Relaxed structures from a DFT study of an adlayer of NH2 on Al-terminated θ-CuAl2(001)

They can include metastable forms and reference structures, such as a clean host or a free molecule. Learned potentials proposed many of the starting structures, and made any amorphous part.

A slab (Al64Cu24H16N8), relaxed in rev-vdW-DF2 with the first 48 atoms held:
112
Lattice="12.0884 0 0 0 12.0884 0 0 0 25" pbc="T T F"
Al 3.979 0.957 6
Al 10.023 0.957 6
Al 0.957 2.065 6
Al 7.001 2.065 6
Al 5.088 3.979 6
Al 11.132 3.979 6
Al 2.065 5.088 6
Al 8.11 5.088 6
Al 3.979 7.001 6
Al 10.023 7.001 6
Al 0.957 8.11 6
Al 7.001 8.11 6
Al 5.088 10.023 6
Al 11.132 10.023 6
Al 2.065 11.132 6
Al 8.11 11.132 6
Cu 0 0 7.218
Cu 6.044 0 7.218
Cu 3.022 3.022 7.218
Cu 9.066 3.022 7.218
Cu 0 6.044 7.218
Cu 6.044 6.044 7.218
Cu 3.022 9.066 7.218
Cu 9.066 9.066 7.218
Al 2.065 0.957 8.435
Al 8.11 0.957 8.435
Al 5.088 2.065 8.435
Al 11.132 2.065 8.435
Al 0.957 3.979 8.435
Al 7.001 3.979 8.435
Al 3.979 5.088 8.435
Al 10.023 5.088 8.435
Al 2.065 7.001 8.435
Al 8.11 7.001 8.435
Al 5.088 8.11 8.435
Al 11.132 8.11 8.435
Al 0.957 10.023 8.435
Al 7.001 10.023 8.435
Al 3.979 11.132 8.435
Al 10.023 11.132 8.435
Cu 0 0 9.653
Cu 6.044 0 9.653
Cu 3.022 3.022 9.653
Cu 9.066 3.022 9.653
Cu 0 6.044 9.653
Cu 6.044 6.044 9.653
Cu 3.022 9.066 9.653
Cu 9.066 9.066 9.653
Al 8.179 5.136 10.729
Al 6.928 8.14 10.74
Al 10.026 0.985 10.824
Al 0.979 2.098 10.786
Al 6.937 2.097 10.76
Al 5.07 4 10.813
Al 2.075 5.105 10.753
Al 11.178 10.012 10.764
Al 2.029 11.164 10.822
Al 8.199 11.152 10.75
Al 4.004 0.937 10.873
Al 11.112 3.977 10.87
Al 10.076 7.012 10.87
Al 3.963 7.07 10.896
Al 5.047 10.038 10.868
Al 1.003 8.08 10.982
Cu 12.011 0.103 12.057
Cu 3.131 2.956 12.115
Cu 9.017 3.015 12.102
Cu 12.062 6.002 12.128
Cu 6.096 12.053 12.098
Cu 5.961 6.106 12.221
Cu 9.149 9.016 12.187
Cu 2.982 9.125 12.182
Al 6.94 9.85 12.847
Al 8.249 0.778 12.907
Al 6.879 3.898 12.869
Al 3.707 5.2 12.943
Al 8.195 6.844 12.873
Al 11.277 2.215 13.103
Al 3.777 11.269 13.13
Al 1.21 4.091 13.19
Al 11.402 8.242 13.166
Al 1.786 1.19 13.271
Al 10.45 10.797 13.279
Al 4.856 1.702 13.402
Al 10.302 4.75 13.411
Al 1.119 10.462 13.35
Al 4.683 7.886 13.508
Al 1.935 7.173 13.644
N 5.959 3.01 14.383
N 9.13 6.001 14.406
N 6.043 9.036 14.4
N 9.257 11.926 14.381
N 4.478 0.214 14.714
N 10.624 3.235 14.717
N 0.291 7.557 14.772
H 5.371 3.679 14.9
H 9.781 0.481 14.99
H 8.486 5.52 15.047
H 9.645 6.699 14.96
N 3.373 7.666 14.989
H 6.694 8.478 14.967
H 5.596 9.712 15.032
H 8.632 11.376 14.985
H 6.608 2.575 15.051
H 9.722 2.942 15.122
H 5.374 11.999 15.123
H 12.078 6.653 15.159
H 3.791 0.357 15.467
H 11.318 3.336 15.469
H 0.407 8.227 15.543
H 3.187 8.553 15.481
H 3.543 6.941 15.695

A slab (Al64Cu24H24N12), relaxed in rev-vdW-DF2 with the first 48 atoms held:
124
Lattice="12.0884 0 0 0 12.0884 0 0 0 25" pbc="T T F"
Al 3.979 0.957 6
Al 10.023 0.957 6
Al 0.957 2.065 6
Al 7.001 2.065 6
Al 5.088 3.979 6
Al 11.132 3.979 6
Al 2.065 5.088 6
Al 8.11 5.088 6
Al 3.979 7.001 6
Al 10.023 7.001 6
Al 0.957 8.11 6
Al 7.001 8.11 6
Al 5.088 10.023 6
Al 11.132 10.023 6
Al 2.065 11.132 6
Al 8.11 11.132 6
Cu 0 0 7.218
Cu 6.044 0 7.218
Cu 3.022 3.022 7.218
Cu 9.066 3.022 7.218
Cu 0 6.044 7.218
Cu 6.044 6.044 7.218
Cu 3.022 9.066 7.218
Cu 9.066 9.066 7.218
Al 2.065 0.957 8.435
Al 8.11 0.957 8.435
Al 5.088 2.065 8.435
Al 11.132 2.065 8.435
Al 0.957 3.979 8.435
Al 7.001 3.979 8.435
Al 3.979 5.088 8.435
Al 10.023 5.088 8.435
Al 2.065 7.001 8.435
Al 8.11 7.001 8.435
Al 5.088 8.11 8.435
Al 11.132 8.11 8.435
Al 0.957 10.023 8.435
Al 7.001 10.023 8.435
Al 3.979 11.132 8.435
Al 10.023 11.132 8.435
Cu 0 0 9.653
Cu 6.044 0 9.653
Cu 3.022 3.022 9.653
Cu 9.066 3.022 9.653
Cu 0 6.044 9.653
Cu 6.044 6.044 9.653
Cu 3.022 9.066 9.653
Cu 9.066 9.066 9.653
Al 3.914 0.906 10.722
Al 6.892 2.174 10.686
Al 8.262 5.187 10.681
Al 5.115 9.964 10.706
Al 0.958 8.095 10.85
Al 6.977 8.11 10.752
Al 2.038 11.151 10.774
Al 8.187 11.187 10.797
Al 10.094 1.016 10.901
Al 0.933 2.067 10.9
Al 11.142 3.991 10.858
Al 4.989 4.078 10.938
Al 2.048 5.082 10.861
Al 10.141 7.094 10.921
Al 11.107 10.035 10.854
Al 4.008 7.008 11.033
Cu 3.003 2.931 12.139
Cu 9.113 3.056 12.054
Cu 6.171 6.055 12.056
Cu 3.032 9.064 12.091
Cu 9.031 9.101 12.147
Cu 6.05 12.051 12.114
Cu 12.027 0.052 12.171
Cu 0 6.089 12.168
Al 8.133 0.977 12.795
Al 6.773 9.794 12.848
Al 3.909 11.187 12.823
Al 5.097 2.042 12.929
Al 7.066 3.959 12.872
Al 8.289 6.882 12.897
Al 0.864 10.034 12.897
Al 0.97 4.068 13.174
Al 3.608 5.133 13.204
Al 1.827 1.15 13.419
Al 10.128 11.007 13.366
Al 10.318 4.641 13.472
Al 11.318 2.102 13.554
Al 10.998 8.336 13.567
Al 1.448 7.6 13.669
Al 4.351 7.938 13.824
N 6.077 3.031 14.35
N 8.871 0.124 14.373
H 5.683 5.915 14.403
N 9.132 5.955 14.425
N 3.088 12.014 14.38
N 5.893 8.999 14.456
N 2.222 4.636 14.628
N 4.685 6.126 14.562
N 0.555 1.394 14.931
N 10.289 3.2 14.907
H 5.493 3.634 14.942
N 10.437 9.758 14.886
H 8.172 11.662 14.887
H 3.743 0.433 14.99
H 6.641 2.434 14.966
H 8.437 5.459 14.999
N 12.008 7.303 14.983
H 6.562 8.417 14.981
H 2.542 11.367 14.967
H 9.362 0.718 15.052
H 9.311 2.977 15.132
H 2.586 3.825 15.149
H 11.841 6.295 15.093
H 9.664 6.557 15.068
N 2.839 8.062 15.09
H 5.594 9.751 15.093
H 1.907 5.324 15.326
H 2.547 9.018 15.33
H 0.339 0.481 15.358
H 9.554 9.568 15.382
H 4.454 5.988 15.559
H 11.143 10.013 15.59
H 0.799 2.04 15.694
H 10.79 3.35 15.794
H 12.049 7.738 15.916
H 2.857 7.529 15.97

A slab (Al64Cu24H24N12), relaxed in rev-vdW-DF2 with the first 48 atoms held:
124
Lattice="12.0884 0 0 0 12.0884 0 0 0 25" pbc="T T F"
Al 3.979 0.957 6
Al 10.023 0.957 6
Al 0.957 2.065 6
Al 7.001 2.065 6
Al 5.088 3.979 6
Al 11.132 3.979 6
Al 2.065 5.088 6
Al 8.11 5.088 6
Al 3.979 7.001 6
Al 10.023 7.001 6
Al 0.957 8.11 6
Al 7.001 8.11 6
Al 5.088 10.023 6
Al 11.132 10.023 6
Al 2.065 11.132 6
Al 8.11 11.132 6
Cu 0 0 7.218
Cu 6.044 0 7.218
Cu 3.022 3.022 7.218
Cu 9.066 3.022 7.218
Cu 0 6.044 7.218
Cu 6.044 6.044 7.218
Cu 3.022 9.066 7.218
Cu 9.066 9.066 7.218
Al 2.065 0.957 8.435
Al 8.11 0.957 8.435
Al 5.088 2.065 8.435
Al 11.132 2.065 8.435
Al 0.957 3.979 8.435
Al 7.001 3.979 8.435
Al 3.979 5.088 8.435
Al 10.023 5.088 8.435
Al 2.065 7.001 8.435
Al 8.11 7.001 8.435
Al 5.088 8.11 8.435
Al 11.132 8.11 8.435
Al 0.957 10.023 8.435
Al 7.001 10.023 8.435
Al 3.979 11.132 8.435
Al 10.023 11.132 8.435
Cu 0 0 9.653
Cu 6.044 0 9.653
Cu 3.022 3.022 9.653
Cu 9.066 3.022 9.653
Cu 0 6.044 9.653
Cu 6.044 6.044 9.653
Cu 3.022 9.066 9.653
Cu 9.066 9.066 9.653
Al 6.888 2.172 10.644
Al 8.207 5.161 10.74
Al 6.96 8.109 10.742
Al 5.096 9.967 10.71
Al 2.079 11.181 10.743
Al 4.002 0.949 10.85
Al 0.977 8.071 10.828
Al 11.098 10.024 10.835
Al 10.046 1.024 10.943
Al 0.967 2.055 10.915
Al 11.165 3.981 10.854
Al 4.981 4.065 10.864
Al 2.093 5.059 10.875
Al 10.138 7.069 10.936
Al 8.163 11.215 10.861
Al 3.98 6.974 10.987
Cu 9.12 3.104 12.045
Cu 12.002 0.051 12.147
Cu 6.052 6.06 12.1
Cu 3.039 9.008 12.08
Cu 6.017 12.064 12.134
Cu 3.079 2.844 12.174
Cu 0.056 6.055 12.159
Cu 9.002 9.101 12.153
Al 0.866 10.014 12.837
Al 3.883 11.127 12.848
Al 7.956 1.177 12.937
Al 6.917 3.832 12.871
Al 8.241 6.879 12.873
Al 6.727 9.783 12.86
Al 1.142 4.12 13.222
Al 10.032 11.113 13.31
Al 1.816 1.064 13.417
Al 10.354 4.725 13.427
Al 5.162 1.947 13.48
Al 11.368 2.179 13.523
Al 4.193 4.638 13.537
Al 1.392 7.557 13.623
Al 10.957 8.438 13.597
Al 4.561 7.579 13.751
N 8.811 0.216 14.383
N 9.084 5.957 14.388
N 5.864 8.913 14.436
N 3.001 11.898 14.369
N 2.473 4.513 14.682
N 0.537 1.392 14.905
N 10.348 3.29 14.854
H 8.416 5.37 14.908
H 5.96 5.756 14.854
N 4.95 5.934 14.857
N 2.914 7.779 14.888
N 10.415 9.896 14.862
H 2.439 11.24 14.924
H 8.138 11.734 14.911
H 3.64 0.37 15.002
N 11.97 7.389 14.987
H 6.577 8.457 15.025
H 5.411 9.625 15.026
H 9.333 0.781 15.066
H 9.367 3.064 15.072
H 9.547 6.566 15.075
H 2.793 8.777 15.106
H 2.605 3.649 15.226
H 11.779 6.394 15.16
H 0.268 0.49 15.323
N 4.985 1.504 15.334
H 2.247 5.246 15.37
H 9.547 9.714 15.385
H 11.13 10.191 15.541
H 5.744 0.909 15.681
H 0.809 2.015 15.678
H 10.842 3.447 15.744
H 4.617 5.88 15.832
H 2.89 7.285 15.793
H 12.048 7.868 15.895
H 4.949 2.31 15.965

A slab (Al64Cu24H24N12), relaxed in rev-vdW-DF2 with the first 48 atoms held:
124
Lattice="12.0884 0 0 0 12.0884 0 0 0 25" pbc="T T F"
Al 3.979 0.957 6
Al 10.023 0.957 6
Al 0.957 2.065 6
Al 7.001 2.065 6
Al 5.088 3.979 6
Al 11.132 3.979 6
Al 2.065 5.088 6
Al 8.11 5.088 6
Al 3.979 7.001 6
Al 10.023 7.001 6
Al 0.957 8.11 6
Al 7.001 8.11 6
Al 5.088 10.023 6
Al 11.132 10.023 6
Al 2.065 11.132 6
Al 8.11 11.132 6
Cu 0 0 7.218
Cu 6.044 0 7.218
Cu 3.022 3.022 7.218
Cu 9.066 3.022 7.218
Cu 0 6.044 7.218
Cu 6.044 6.044 7.218
Cu 3.022 9.066 7.218
Cu 9.066 9.066 7.218
Al 2.065 0.957 8.435
Al 8.11 0.957 8.435
Al 5.088 2.065 8.435
Al 11.132 2.065 8.435
Al 0.957 3.979 8.435
Al 7.001 3.979 8.435
Al 3.979 5.088 8.435
Al 10.023 5.088 8.435
Al 2.065 7.001 8.435
Al 8.11 7.001 8.435
Al 5.088 8.11 8.435
Al 11.132 8.11 8.435
Al 0.957 10.023 8.435
Al 7.001 10.023 8.435
Al 3.979 11.132 8.435
Al 10.023 11.132 8.435
Cu 0 0 9.653
Cu 6.044 0 9.653
Cu 3.022 3.022 9.653
Cu 9.066 3.022 9.653
Cu 0 6.044 9.653
Cu 6.044 6.044 9.653
Cu 3.022 9.066 9.653
Cu 9.066 9.066 9.653
Al 3.913 0.901 10.706
Al 6.952 2.164 10.709
Al 5.11 9.967 10.719
Al 2.14 5.13 10.816
Al 8.18 5.097 10.815
Al 0.987 8.109 10.826
Al 6.985 8.06 10.782
Al 11.101 10.013 10.804
Al 2.02 11.14 10.797
Al 8.19 11.199 10.791
Al 10.098 1.047 10.913
Al 0.939 2.037 10.869
Al 5.062 4.034 10.859
Al 11.168 3.977 10.876
Al 10.103 7.054 10.86
Al 4.066 7.05 11.098
Cu 11.993 0.004 12.137
Cu 3.043 2.918 12.107
Cu 6.174 5.938 12.109
Cu 0.091 6.123 12.116
Cu 3.026 9.118 12.124
Cu 9.015 9.097 12.086
Cu 6.066 12.031 12.123
Cu 9.07 3.09 12.158
Al 8.186 0.95 12.841
Al 5.219 2.117 12.806
Al 6.777 9.787 12.851
Al 0.737 9.967 12.903
Al 3.842 11.313 12.85
Al 8.326 6.898 12.96
Al 1.096 4.103 13.086
Al 3.808 5.092 13.221
Al 10.23 5.075 13.255
Al 1.592 1.271 13.438
Al 10.129 10.839 13.405
Al 11.155 2.456 13.535
Al 7.348 4.252 13.636
Al 1.349 7.607 13.722
Al 10.766 8.022 13.709
Al 4.359 7.903 13.852
N 2.928 0.115 14.36
N 8.96 0.058 14.386
N 6.028 2.879 14.373
N 5.903 8.979 14.45
N 2.269 4.675 14.578
N 4.69 6.132 14.679
N 10.557 3.896 14.844
H 5.699 5.92 14.77
H 3.581 0.656 14.943
N 0.182 1.427 14.878
H 6.54 2.192 14.943
N 10.298 9.556 14.931
H 8.256 11.646 14.945
H 9.487 0.663 15.028
H 5.391 3.374 15.01
H 6.572 8.388 14.967
H 2.45 11.533 14.979
H 2.593 3.87 15.133
N 12.011 7.212 15.085
N 2.81 8.078 15.067
H 5.608 9.73 15.089
H 11.986 0.479 15.163
H 1.959 5.392 15.249
H 9.643 3.824 15.324
H 11.835 6.219 15.265
H 2.544 9.053 15.251
N 7.598 4.854 15.405
H 9.39 9.42 15.399
H 11.258 4.143 15.555
H 4.289 6.022 15.622
H 0.383 1.962 15.736
H 8.214 5.622 15.669
H 10.989 9.774 15.66
H 2.818 7.597 15.977
H 12.021 7.694 15.994
H 7.296 4.348 16.241

A slab (Al64Cu24H32N16), relaxed in rev-vdW-DF2 with the first 48 atoms held:
136
Lattice="12.0884 0 0 0 12.0884 0 0 0 25" pbc="T T F"
Al 3.979 0.957 6
Al 10.023 0.957 6
Al 0.957 2.065 6
Al 7.001 2.065 6
Al 5.088 3.979 6
Al 11.132 3.979 6
Al 2.065 5.088 6
Al 8.11 5.088 6
Al 3.979 7.001 6
Al 10.023 7.001 6
Al 0.957 8.11 6
Al 7.001 8.11 6
Al 5.088 10.023 6
Al 11.132 10.023 6
Al 2.065 11.132 6
Al 8.11 11.132 6
Cu 0 0 7.218
Cu 6.044 0 7.218
Cu 3.022 3.022 7.218
Cu 9.066 3.022 7.218
Cu 0 6.044 7.218
Cu 6.044 6.044 7.218
Cu 3.022 9.066 7.218
Cu 9.066 9.066 7.218
Al 2.065 0.957 8.435
Al 8.11 0.957 8.435
Al 5.088 2.065 8.435
Al 11.132 2.065 8.435
Al 0.957 3.979 8.435
Al 7.001 3.979 8.435
Al 3.979 5.088 8.435
Al 10.023 5.088 8.435
Al 2.065 7.001 8.435
Al 8.11 7.001 8.435
Al 5.088 8.11 8.435
Al 11.132 8.11 8.435
Al 0.957 10.023 8.435
Al 7.001 10.023 8.435
Al 3.979 11.132 8.435
Al 10.023 11.132 8.435
Cu 0 0 9.653
Cu 6.044 0 9.653
Cu 3.022 3.022 9.653
Cu 9.066 3.022 9.653
Cu 0 6.044 9.653
Cu 6.044 6.044 9.653
Cu 3.022 9.066 9.653
Cu 9.066 9.066 9.653
Al 2.147 5.175 10.681
Al 8.177 5.165 10.679
Al 0.956 2.078 10.849
Al 6.986 2.105 10.818
Al 5.106 3.994 10.814
Al 11.172 3.99 10.81
Al 10.093 7.032 10.812
Al 4.05 7.052 10.844
Al 2.112 11.194 10.796
Al 8.201 11.229 10.826
Al 4.057 1.057 10.916
Al 6.971 8.147 10.864
Al 0.921 8.175 10.86
Al 5.072 10.046 10.882
Al 10.17 1.076 11.044
Al 11.081 10.087 10.973
Cu 6.11 0.029 12.092
Cu 3.003 3.162 12.063
Cu 9.07 3.19 12.052
Cu 0.193 5.992 12.111
Cu 6.219 5.973 12.121
Cu 9.063 9.069 12.139
Cu 0.092 12.051 12.104
Cu 2.999 9.145 12.213
Al 8.145 1.205 13.129
Al 3.912 11.355 13.145
Al 2.09 1.121 13.155
Al 6.933 10.056 13.206
Al 8.062 7.212 13.344
Al 10.866 7.636 13.319
Al 7.703 4.543 13.45
Al 2.002 7.251 13.352
Al 4.808 7.571 13.367
Al 1.653 4.544 13.452
Al 4.558 4.597 13.475
Al 10.602 4.632 13.465
Al 9.639 11.207 13.509
Al 1.086 10.221 13.569
Al 11.479 1.326 13.999
Al 5.497 1.312 14.069
N 5.684 8.98 14.345
N 11.758 8.975 14.349
N 4.766 3.009 14.719
N 10.817 3.044 14.698
N 10.685 6.167 14.725
N 8.144 10.529 14.718
N 1.155 1.473 14.836
N 4.622 6.122 14.761
H 4.981 9.557 14.821
N 7.245 1.507 14.894
H 11.097 9.543 14.894
H 3.786 2.83 14.977
H 9.852 2.889 15.021
H 0.261 8.448 15.032
H 6.309 8.542 15.057
N 4.633 11.953 15.071
N 10.705 11.961 15.055
N 1.855 7.441 15.245
H 8.339 9.658 15.222
H 1.352 2.379 15.301
H 7.417 2.475 15.262
N 1.548 4.297 15.345
H 5.474 6.143 15.338
H 11.558 6.206 15.272
N 7.889 7.439 15.252
N 7.602 4.281 15.354
H 3.817 6.293 15.379
H 9.9 6.307 15.374
N 1.487 10.691 15.39
H 7.801 11.18 15.437
H 1.262 0.666 15.471
H 11.384 3.238 15.538
H 11.534 11.489 15.463
H 5.266 3.221 15.595
H 2.441 10.992 15.594
H 5.318 11.423 15.63
H 3.899 0.164 15.725
H 7.457 0.851 15.652
H 7.705 6.563 15.748
H 2.386 8.178 15.715
H 10.081 0.105 15.839
H 1.825 6.608 15.835
H 8.622 7.917 15.787
H 2.413 4.413 15.88
H 8.453 4.477 15.89
H 6.822 4.633 15.916
H 0.806 4.729 15.902
H 1.268 9.967 16.08

A slab (Al64Cu24H32N16), relaxed in rev-vdW-DF2 with the first 48 atoms held:
136
Lattice="12.0884 0 0 0 12.0884 0 0 0 25" pbc="T T F"
Al 3.979 0.957 6
Al 10.023 0.957 6
Al 0.957 2.065 6
Al 7.001 2.065 6
Al 5.088 3.979 6
Al 11.132 3.979 6
Al 2.065 5.088 6
Al 8.11 5.088 6
Al 3.979 7.001 6
Al 10.023 7.001 6
Al 0.957 8.11 6
Al 7.001 8.11 6
Al 5.088 10.023 6
Al 11.132 10.023 6
Al 2.065 11.132 6
Al 8.11 11.132 6
Cu 0 0 7.218
Cu 6.044 0 7.218
Cu 3.022 3.022 7.218
Cu 9.066 3.022 7.218
Cu 0 6.044 7.218
Cu 6.044 6.044 7.218
Cu 3.022 9.066 7.218
Cu 9.066 9.066 7.218
Al 2.065 0.957 8.435
Al 8.11 0.957 8.435
Al 5.088 2.065 8.435
Al 11.132 2.065 8.435
Al 0.957 3.979 8.435
Al 7.001 3.979 8.435
Al 3.979 5.088 8.435
Al 10.023 5.088 8.435
Al 2.065 7.001 8.435
Al 8.11 7.001 8.435
Al 5.088 8.11 8.435
Al 11.132 8.11 8.435
Al 0.957 10.023 8.435
Al 7.001 10.023 8.435
Al 3.979 11.132 8.435
Al 10.023 11.132 8.435
Cu 0 0 9.653
Cu 6.044 0 9.653
Cu 3.022 3.022 9.653
Cu 9.066 3.022 9.653
Cu 0 6.044 9.653
Cu 6.044 6.044 9.653
Cu 3.022 9.066 9.653
Cu 9.066 9.066 9.653
Al 2.144 5.178 10.68
Al 8.176 5.166 10.678
Al 0.954 2.084 10.847
Al 6.985 2.106 10.816
Al 5.106 3.997 10.813
Al 11.169 3.996 10.817
Al 10.092 7.033 10.814
Al 4.05 7.054 10.844
Al 2.112 11.198 10.796
Al 8.2 11.227 10.827
Al 4.057 1.06 10.917
Al 6.974 8.146 10.867
Al 0.92 8.18 10.858
Al 5.074 10.046 10.882
Al 10.169 1.079 11.044
Al 11.079 10.091 10.974
Cu 6.11 0.03 12.091
Cu 3.004 3.17 12.063
Cu 9.066 3.191 12.052
Cu 0.187 6.002 12.112
Cu 6.222 5.976 12.121
Cu 9.063 9.069 12.139
Cu 0.09 12.058 12.104
Cu 2.998 9.152 12.212
Al 8.14 1.209 13.129
Al 3.911 11.359 13.142
Al 2.089 1.129 13.151
Al 6.941 10.062 13.209
Al 10.87 7.654 13.322
Al 1.652 4.556 13.446
Al 8.067 7.211 13.352
Al 1.999 7.264 13.351
Al 4.811 7.587 13.362
Al 4.56 4.609 13.474
Al 7.71 4.551 13.457
Al 10.585 4.664 13.469
Al 9.653 11.222 13.498
Al 1.091 10.239 13.571
Al 11.477 1.354 13.989
Al 5.489 1.323 14.061
N 5.689 8.992 14.345
N 11.762 8.995 14.35
N 4.763 3.021 14.718
N 10.818 3.07 14.694
N 10.694 6.194 14.735
N 8.166 10.53 14.711
N 1.154 1.492 14.828
N 4.62 6.137 14.755
H 4.988 9.571 14.822
N 7.237 1.507 14.889
H 11.102 9.563 14.896
H 3.782 2.843 14.975
H 9.857 2.912 15.027
H 0.264 8.468 15.033
N 10.705 11.989 15.047
H 6.311 8.547 15.058
N 4.626 11.966 15.067
N 1.858 7.455 15.243
H 8.377 9.655 15.201
H 1.351 2.397 15.294
H 7.414 2.472 15.264
N 1.545 4.314 15.34
H 5.474 6.16 15.331
H 11.57 6.232 15.277
N 7.879 7.438 15.261
N 7.595 4.28 15.361
H 3.817 6.31 15.373
H 9.913 6.337 15.387
N 1.488 10.71 15.392
H 7.835 11.172 15.443
H 1.256 0.685 15.465
H 11.393 3.267 15.526
H 11.533 11.519 15.457
H 7.435 0.843 15.645
H 5.262 3.228 15.596
H 2.443 11.005 15.599
H 5.311 11.442 15.633
H 3.889 0.178 15.716
H 7.702 6.555 15.748
H 2.386 8.198 15.707
H 10.08 0.135 15.828
H 1.831 6.627 15.839
H 8.594 7.924 15.81
H 2.412 4.423 15.874
H 8.44 4.483 15.903
H 6.808 4.624 15.917
H 0.808 4.758 15.895
H 1.263 9.991 16.086

A slab (Al64Cu24H32N16), relaxed in rev-vdW-DF2 with the first 48 atoms held:
136
Lattice="12.0884 0 0 0 12.0884 0 0 0 25" pbc="T T F"
Al 3.979 0.957 6
Al 10.023 0.957 6
Al 0.957 2.065 6
Al 7.001 2.065 6
Al 5.088 3.979 6
Al 11.132 3.979 6
Al 2.065 5.088 6
Al 8.11 5.088 6
Al 3.979 7.001 6
Al 10.023 7.001 6
Al 0.957 8.11 6
Al 7.001 8.11 6
Al 5.088 10.023 6
Al 11.132 10.023 6
Al 2.065 11.132 6
Al 8.11 11.132 6
Cu 0 0 7.218
Cu 6.044 0 7.218
Cu 3.022 3.022 7.218
Cu 9.066 3.022 7.218
Cu 0 6.044 7.218
Cu 6.044 6.044 7.218
Cu 3.022 9.066 7.218
Cu 9.066 9.066 7.218
Al 2.065 0.957 8.435
Al 8.11 0.957 8.435
Al 5.088 2.065 8.435
Al 11.132 2.065 8.435
Al 0.957 3.979 8.435
Al 7.001 3.979 8.435
Al 3.979 5.088 8.435
Al 10.023 5.088 8.435
Al 2.065 7.001 8.435
Al 8.11 7.001 8.435
Al 5.088 8.11 8.435
Al 11.132 8.11 8.435
Al 0.957 10.023 8.435
Al 7.001 10.023 8.435
Al 3.979 11.132 8.435
Al 10.023 11.132 8.435
Cu 0 0 9.653
Cu 6.044 0 9.653
Cu 3.022 3.022 9.653
Cu 9.066 3.022 9.653
Cu 0 6.044 9.653
Cu 6.044 6.044 9.653
Cu 3.022 9.066 9.653
Cu 9.066 9.066 9.653
Al 2.135 5.166 10.682
Al 8.179 5.166 10.682
Al 0.957 2.087 10.823
Al 7.001 2.087 10.822
Al 5.112 3.983 10.802
Al 11.157 3.982 10.801
Al 4.045 7.034 10.822
Al 10.089 7.034 10.822
Al 2.156 11.223 10.822
Al 8.2 11.223 10.822
Al 0.904 8.166 10.857
Al 6.948 8.166 10.857
Al 4.101 1.069 11.002
Al 10.145 1.069 11.002
Al 5.019 10.101 10.964
Al 11.064 10.1 10.964
Cu 0.086 0.01 12.088
Cu 6.13 0.01 12.088
Cu 3.008 3.17 12.053
Cu 9.052 3.171 12.052
Cu 0.165 5.965 12.119
Cu 6.209 5.965 12.119
Cu 3.004 9.075 12.156
Cu 9.049 9.076 12.156
Al 2.091 1.183 13.156
Al 8.135 1.184 13.155
Al 0.837 10.034 13.226
Al 6.88 10.034 13.226
Al 1.998 7.203 13.333
Al 8.042 7.205 13.333
Al 1.632 4.52 13.444
Al 7.677 4.52 13.444
Al 4.779 7.529 13.367
Al 10.823 7.528 13.367
Al 4.565 4.541 13.47
Al 10.61 4.54 13.471
Al 3.502 11.161 13.571
Al 9.546 11.162 13.57
Al 5.427 1.228 14.046
Al 11.472 1.228 14.046
N 5.665 8.913 14.369
N 11.71 8.912 14.369
N 4.728 2.945 14.714
N 10.771 2.944 14.714
N 4.603 6.06 14.761
N 10.647 6.06 14.761
N 2.019 10.499 14.78
N 8.062 10.5 14.779
N 1.141 1.491 14.886
N 7.185 1.491 14.885
H 4.987 9.474 14.896
H 11.032 9.473 14.896
H 3.743 2.798 14.975
H 9.785 2.796 14.973
H 0.277 8.464 15.051
H 6.321 8.465 15.051
N 4.638 11.882 15.125
N 10.683 11.881 15.125
H 1.299 2.461 15.25
H 7.342 2.461 15.249
N 1.533 4.274 15.346
N 7.577 4.275 15.346
H 5.456 6.086 15.338
H 11.499 6.085 15.339
N 1.846 7.423 15.251
N 7.89 7.424 15.252
H 2.175 9.621 15.287
H 8.218 9.623 15.289
H 3.798 6.18 15.388
H 9.841 6.179 15.387
H 1.665 11.157 15.486
H 7.707 11.16 15.484
H 7.403 0.845 15.65
H 5.237 3.144 15.588
H 11.278 3.142 15.59
H 5.37 11.321 15.583
H 11.416 11.318 15.58
H 1.359 0.844 15.651
H 1.656 6.54 15.736
H 7.702 6.542 15.737
H 2.619 7.864 15.76
H 8.664 7.865 15.76
H 3.995 0.074 15.878
H 10.041 0.071 15.88
H 2.389 4.404 15.893
H 8.433 4.402 15.892
H 0.763 4.625 15.921
H 6.808 4.627 15.921
